Relaxed structures from a DFT study of these cases:
- solid Gd(C5H5)3; molecules joined by long bonds, 8 formula units per primitive cell, hypothetical packing copied from the Ho analogue
- gaseous Gd(C5H5)3; 8 formula units per primitive cell, hypothetical packing copied from the Ho analogue

They can include metastable forms, forms that only their symmetry keeps from distorting, and reference structures, such as a clean host or a free molecule. Many lattices were held, and may come from another functional.

The crystal (Gd(C5H5)3), relaxed in rev-vdW-DF2 with the lattice free:
{"group": "P2_1/c", "cell": {"a": 8.374, "b": 14.147, "c": 19.172, "beta": 90.11}, "sites": [["C", "4e", 0.031, 0.0794, 0.7974], ["C", "4e", 0.0447, 0.0907, 0.4031], ["C", "4e", 0.0642, 0.0782, 0.9165], ["C", "4e", 0.0971, 0.5528, 0.5987], ["C", "4e", 0.1004, 0.7376, 0.9108], ["C", "4e", 0.109, 0.1032, 0.3355], ["C", "4e", 0.1163, 0.5523, 0.6717], ["C", "4e", 0.1217, 0.1563, 0.4486], ["C", "4e", 0.1432, 0.0931, 0.8523], ["C", "4e", 0.1569, 0.6922, 0.4568], ["C", "4e", 0.1569, 0.6481, 0.9339], ["C", "4e", 0.1877, 0.6744, 0.2536], ["C", "4e", 0.2225, 0.1778, 0.3386], ["C", "4e", 0.2328, 0.2087, 0.4091], ["C", "4e", 0.2505, 0.738, 0.509], ["C", "4e", 0.2509, 0.6627, 0.9942], ["C", "4e", 0.2531, 0.7321, 0.7559], ["C", "4e", 0.2603, 0.6258, 0.1977], ["C", "4e", 0.3084, 0.1196, 0.6221], ["C", "4e", 0.3177, 0.1623, 0.1505], ["C", "4e", 0.3205, 0.1617, 0.0766], ["C", "4e", 0.3628, 0.7234, 0.6994], ["C", "4e", 0.3668, 0.6888, 0.164], ["C", "4e", 0.383, 0.1138, 0.6882], ["C", "4e", 0.4072, 0.0726, 0.5728], ["C", "4e", 0.4546, 0.114, 0.1749], ["C", "4e", 0.4576, 0.1099, 0.0551], ["C", "4e", 0.459, 0.5807, 0.3842], ["C", "4e", 0.4606, 0.5337, 0.8904], ["C", "4e", 0.4741, 0.5601, 0.8198], ["Gd", "4e", 0.064, 0.739, 0.6369], ["Gd", "4e", 0.4283, 0.729, 0.8858], ["H", "4e", 0.022, 0.7498, 0.8663], ["H", "4e", 0.0486, 0.541, 0.0818], ["H", "4e", 0.0569, 0.0841, 0.7418], ["H", "4e", 0.0763, 0.0641, 0.2888], ["H", "4e", 0.097, 0.1644, 0.5039], ["H", "4e", 0.1021, 0.6439, 0.29], ["H", "4e", 0.117, 0.0843, 0.9683], ["H", "4e", 0.1291, 0.5799, 0.9106], ["H", "4e", 0.1353, 0.6165, 0.4519], ["H", "4e", 0.1891, 0.5338, 0.561], ["H", "4e", 0.1964, 0.1552, 0.6105], ["H", "4e", 0.2082, 0.6734, 0.7874], ["H", "4e", 0.2259, 0.5336, 0.6989], ["H", "4e", 0.2268, 0.1954, 0.1829], ["H", "4e", 0.23, 0.1924, 0.0425], ["H", "4e", 0.2415, 0.5521, 0.1837], ["H", "4e", 0.2681, 0.1123, 0.8458], ["H", "4e", 0.2958, 0.2031, 0.2956], ["H", "4e", 0.3102, 0.2356, 0.929], ["H", "4e", 0.3106, 0.608, 0.0246], ["H", "4e", 0.3252, 0.7023, 0.5477], ["H", "4e", 0.3375, 0.1433, 0.7367], ["H", "4e", 0.3475, 0.5411, 0.3824], ["H", "4e", 0.3636, 0.0081, 0.4122], ["H", "4e", 0.3823, 0.0663, 0.5172], ["H", "4e", 0.3921, 0.5397, 0.7784], ["H", "4e", 0.4298, 0.6601, 0.6855], ["H", "4e", 0.4448, 0.6707, 0.1207], ["H", "4e", 0.4893, 0.1038, 0.2292], ["H", "4e", 0.4911, 0.0942, 0.0014]]}

A free molecule (15 C, 1 Gd and 15 H atoms), relaxed in rev-vdW-DF2:
31
pbc="F F F"
H -1.783 -2.001 -1.96
H -2.052 -2.521 0.677
H -2.319 0.617 -2.35
H -2.753 -0.223 1.91
H -2.922 1.708 0.039
H 3.111 -0.286 -1.123
H 2.842 -0.806 1.514
H 1.355 -1.842 -2.46
H 0.921 -2.682 1.8
H 0.01 -3.321 -0.654
H 1.615 2.484 -1.581
H 2.912 1.613 0.615
H -0.925 3.066 -0.873
H 1.181 1.645 2.679
H -1.194 2.547 1.764
C -2.043 -1.282 -1.185
C -2.184 -1.554 0.195
C -2.316 0.101 -1.39
C -2.544 -0.34 0.847
C -2.653 0.67 -0.138
C 2.408 -0.984 -0.673
C 2.268 -1.256 0.708
C 1.475 -1.798 -1.378
C 1.247 -2.239 0.859
C 0.783 -2.59 -0.431
C 1.183 2.358 -0.588
C 1.87 1.92 0.569
C -0.154 2.674 -0.213
C 0.955 1.917 1.649
C -0.295 2.402 1.168
Gd 0 0 0

A free molecule (15 C, 1 Gd and 15 H atoms), relaxed in rev-vdW-DF2:
31
pbc="F F F"
H -2.638 0.82 -1.942
H -0.248 1.5 -3.001
H -2.56 -1.804 -1.344
H 1.311 -0.7 -3.018
H -0.115 -2.741 -1.97
H -2.884 0.618 1.64
H -2.719 -1.933 0.794
H -0.637 1.181 3.026
H -0.36 -2.943 1.612
H 0.926 -1.024 3.009
H 3.187 -0.422 0.931
H 1.825 1.274 2.519
H 2.902 0.417 -1.621
H 0.664 3.138 0.959
H 1.342 2.617 -1.603
C -1.777 0.162 -2.056
C -0.52 0.518 -2.621
C -1.74 -1.22 -1.748
C 0.297 -0.634 -2.63
C -0.451 -1.709 -2.071
C -2.039 -0.054 1.791
C -1.957 -1.398 1.352
C -0.86 0.237 2.534
C -0.714 -1.925 1.776
C -0.042 -0.917 2.525
C 2.591 0.427 0.599
C 1.891 1.329 1.437
C 2.444 0.872 -0.746
C 1.266 2.297 0.614
C 1.627 2.025 -0.737
Gd -0.012 -0.008 -0.008
